Relaxed surfaces of PrPt2 (Fd-3m)

Miller indices refer to the conventional cell with roughly a = 7.7 Å. A slab's termination, or an adsorbate's site, needn't be the most stable one. Unless it was free, the lattice is the bulk crystal's, which may come from another functional.

A (100) slab with C added as an adsorbate (1 C, 8 Pr and 16 Pt atoms), relaxed in RPBE with the first 13 atoms held:
25
Lattice="7.892 0 0 0 7.892 0 0 0 23.452" pbc="T T F"
Pr 6.906 0.987 6.722
Pt 4.163 0.36 7.661
Pt 1.756 1.613 7.661
Pt 7.532 3.729 7.661
Pt 6.28 6.136 7.661
Pr 4.533 3.359 8.033
Pr 1.386 6.506 8.033
Pt 1.925 3.898 9.364
Pt 3.994 5.967 9.364
Pt 5.932 0.013 9.719
Pt 7.879 1.96 9.719
Pr 2.96 0.987 10.476
Pr 6.906 4.933 10.476
Pt 3.938 3.949 11.258
Pt 2.044 6.013 11.344
Pt 5.886 2.009 11.493
Pt 7.839 0.003 11.595
Pr 4.971 6.976 12.638
Pt 5.72 4.187 13.326
Pt 7.853 5.757 13.298
Pt 3.974 1.974 13.379
Pt 1.989 7.878 13.388
Pr 7.501 1.9 13.933
Pr 2.456 4.459 13.957
C 2.158 1.836 14.1

A (100) slab with C added as an adsorbate (1 C, 8 Pr and 16 Pt atoms), relaxed in RPBE with the first 13 atoms held:
25
Lattice="7.892 0 0 0 7.892 0 0 0 23.452" pbc="T T F"
Pr 6.906 0.987 6.722
Pt 4.163 0.36 7.661
Pt 1.756 1.613 7.661
Pt 7.532 3.729 7.661
Pt 6.28 6.136 7.661
Pr 4.533 3.359 8.033
Pr 1.386 6.506 8.033
Pt 1.925 3.898 9.364
Pt 3.994 5.967 9.364
Pt 5.932 0.013 9.719
Pt 7.879 1.96 9.719
Pr 2.96 0.987 10.476
Pr 6.906 4.933 10.476
Pt 3.945 4.013 11.271
Pt 1.973 5.853 11.27
Pt 5.854 1.995 11.572
Pt 0.065 7.871 11.573
Pr 0.588 2.561 12.932
Pr 5.33 7.304 12.931
Pt 3.5 2.195 13.312
Pt 2.419 7.671 13.312
Pt 5.583 4.035 13.399
Pt 0.336 5.83 13.399
Pr 2.96 4.933 14.357
C 6.906 4.932 14.365

A (100) slab (16 Pr and 32 Pt atoms), relaxed in r2SCAN:
48
Lattice="7.7902 0 0 0 7.7902 0 0 0 31.1405" pbc="T T F"
Pr 0.974 6.816 7.988
Pt 0.312 1.76 8.873
Pt 1.636 4.082 8.873
Pt 3.708 6.154 8.873
Pt 6.03 7.478 8.873
Pr 3.351 1.404 9.22
Pr 6.386 4.439 9.22
Pt 5.88 1.911 10.653
Pt 3.858 3.932 10.653
Pt 1.926 5.864 10.866
Pt 0.022 7.769 10.866
Pr 0.974 2.921 11.575
Pr 4.869 6.816 11.575
Pt 3.885 1.938 12.578
Pt 5.852 3.905 12.578
Pt 0.007 5.85 12.75
Pt 1.94 7.783 12.75
Pr 6.794 0.996 13.638
Pr 2.943 4.847 13.638
Pt 3.949 0.051 14.592
Pt 1.998 2.001 14.592
Pt 7.74 3.841 14.592
Pt 5.789 5.792 14.592
Pr 0.974 6.816 15.546
Pr 4.869 2.921 15.595
Pt 0.054 1.897 16.549
Pt 1.894 3.946 16.549
Pt 3.845 5.896 16.549
Pt 5.893 7.737 16.549
Pr 2.899 0.952 17.502
Pr 6.839 4.891 17.502
Pt 5.835 1.955 18.39
Pt 3.902 3.888 18.39
Pt 7.78 0.01 18.562
Pt 1.957 5.833 18.562
Pr 0.974 2.921 19.565
Pr 4.869 6.816 19.565
Pt 3.917 1.969 20.274
Pt 5.821 3.873 20.274
Pt 1.984 0.037 20.488
Pt 7.753 5.806 20.488
Pr 7.247 0.544 21.92
Pr 2.491 5.299 21.92
Pt 4.207 0.187 22.267
Pt 2.135 2.259 22.267
Pt 7.603 3.583 22.267
Pt 5.531 5.656 22.267
Pr 4.869 2.921 23.152

A (311) slab (20 Pr and 40 Pt atoms), relaxed in r2SCAN:
60
Lattice="9.5411 0 0 3.1804 10.548 0 0 0 27.3042" pbc="T T F"
Pr 4.804 2.507 7.908
Pt 5.575 5.44 8.083
Pr 10.356 6.677 8.582
Pr 8.558 1.869 8.738
Pt 6.226 0.046 8.983
Pt 3.132 4.815 9.04
Pt 7.929 4.786 8.952
Pt 2.278 2.123 9.088
Pt 3.934 7.369 9.093
Pr 6.917 8.005 9.108
Pt 4.761 10.161 9.136
Pt 11.866 9.306 10.108
Pt 10.321 4.104 10.17
Pr 4.108 0.467 10.871
Pr 5.625 5.184 10.901
Pt 9.438 8.629 11.035
Pt 8.722 6.018 11.241
Pt 4.701 8.642 11.348
Pt 7.251 0.675 11.424
Pt 8.045 3.295 11.433
Pt 3.162 3.357 11.362
Pr 0.834 1.124 11.625
Pr 2.402 6.505 11.593
Pt 7.115 7.95 12.34
Pt 5.619 2.608 12.594
Pr 10.341 4.027 13.369
Pr 11.944 9.382 13.421
Pt 9.509 7.267 13.519
Pt 4.796 7.179 13.617
Pt 3.155 1.931 13.688
Pt 3.975 4.555 13.652
Pt 5.566 9.829 13.652
Pt 7.983 1.843 13.785
Pr 7.151 5.083 13.935
Pr 8.728 10.276 13.884
Pt 2.332 6.502 14.711
Pt 0.836 1.16 14.964
Pr 5.549 2.605 15.711
Pr 7.117 7.985 15.679
Pt 4.789 5.753 15.943
Pt 9.446 5.814 15.872
Pt 10.24 8.434 15.881
Pt 3.25 0.468 15.956
Pt 8.77 3.092 16.063
Pt 8.054 0.48 16.269
Pr 2.326 3.926 16.403
Pr 3.843 8.643 16.433
Pt 7.171 5.006 17.134
Pt 8.806 10.352 17.196
Pr 1.034 1.105 18.196
Pt 4.017 1.741 18.211
Pt 5.673 6.987 18.216
Pt 6.37 9.497 18.168
Pt 4.819 4.295 18.264
Pt 11.266 9.064 18.321
Pt 9.563 4.324 18.352
Pr 8.934 7.241 18.566
Pr 7.136 2.432 18.722
Pt 2.376 3.67 19.221
Pr 3.147 6.602 19.396

A (331) slab (24 Pr and 48 Pt atoms), relaxed in r2SCAN with the first 26 atoms held:
72
Lattice="5.5085 0 0 0 24.0111 0 0 0 26.2832" pbc="T T F"
Pt 4.131 11.69 11.354
Pt 1.377 23.695 11.354
Pr 1.377 4.739 11.578
Pr 4.131 16.745 11.578
Pt 0 1.896 12.248
Pt 2.754 1.896 12.248
Pt 1.377 7.898 12.248
Pt 0 13.901 12.248
Pt 2.754 13.901 12.248
Pt 4.131 19.904 12.248
Pr 1.377 11.058 12.918
Pr 4.131 23.063 12.918
Pt 4.131 4.107 13.142
Pt 1.377 16.113 13.142
Pr 4.131 9.162 13.365
Pr 1.377 21.168 13.365
Pt 1.377 0.316 14.035
Pt 0 6.319 14.035
Pt 2.754 6.319 14.035
Pt 4.131 12.322 14.035
Pt 0 18.324 14.035
Pt 2.754 18.324 14.035
Pr 1.377 3.475 14.705
Pr 4.131 15.481 14.705
Pt 1.377 8.53 14.929
Pt 4.131 20.536 14.929
Pt 4.131 2.674 8.052
Pr 4.131 8.26 8.141
Pr 1.377 20.205 8.147
Pt 4.131 11.296 8.708
Pt 1.377 23.197 8.716
Pt 2.761 5.151 8.903
Pt 5.501 5.151 8.903
Pt 0.021 17.141 9.01
Pt 2.733 17.141 9.01
Pr 1.377 2.276 9.1
Pr 4.131 14.276 9.239
Pr 4.131 24.003 9.372
Pt 1.377 7.342 9.48
Pr 1.377 11.991 9.484
Pt 4.131 19.365 9.475
Pt 1.377 15.139 10.248
Pt 4.131 3.453 10.528
Pt 2.757 9.468 10.482
Pt 5.505 9.468 10.482
Pt 0.008 21.466 10.497
Pt 2.746 21.466 10.497
Pr 4.131 6.646 11.144
Pr 1.377 18.66 11.168
Pr 4.131 1.56 15.115
Pr 1.377 13.573 15.14
Pt 0.003 10.752 15.801
Pt 2.751 10.752 15.801
Pt 1.377 16.767 15.755
Pt 2.763 22.765 15.787
Pt 5.5 22.765 15.787
Pt 4.131 5.081 16.036
Pt 1.377 0.855 16.808
Pr 4.131 8.229 16.799
Pt 4.131 12.878 16.803
Pr 1.377 20.228 16.911
Pr 1.377 5.944 17.045
Pr 4.131 17.943 17.184
Pt 2.775 3.078 17.273
Pt 5.488 3.078 17.273
Pt 0.007 15.069 17.38
Pt 2.747 15.069 17.38
Pt 1.377 8.924 17.575
Pt 4.131 21.034 17.567
Pr 4.131 0.015 18.136
Pr 1.377 11.96 18.142
Pt 1.377 17.546 18.231
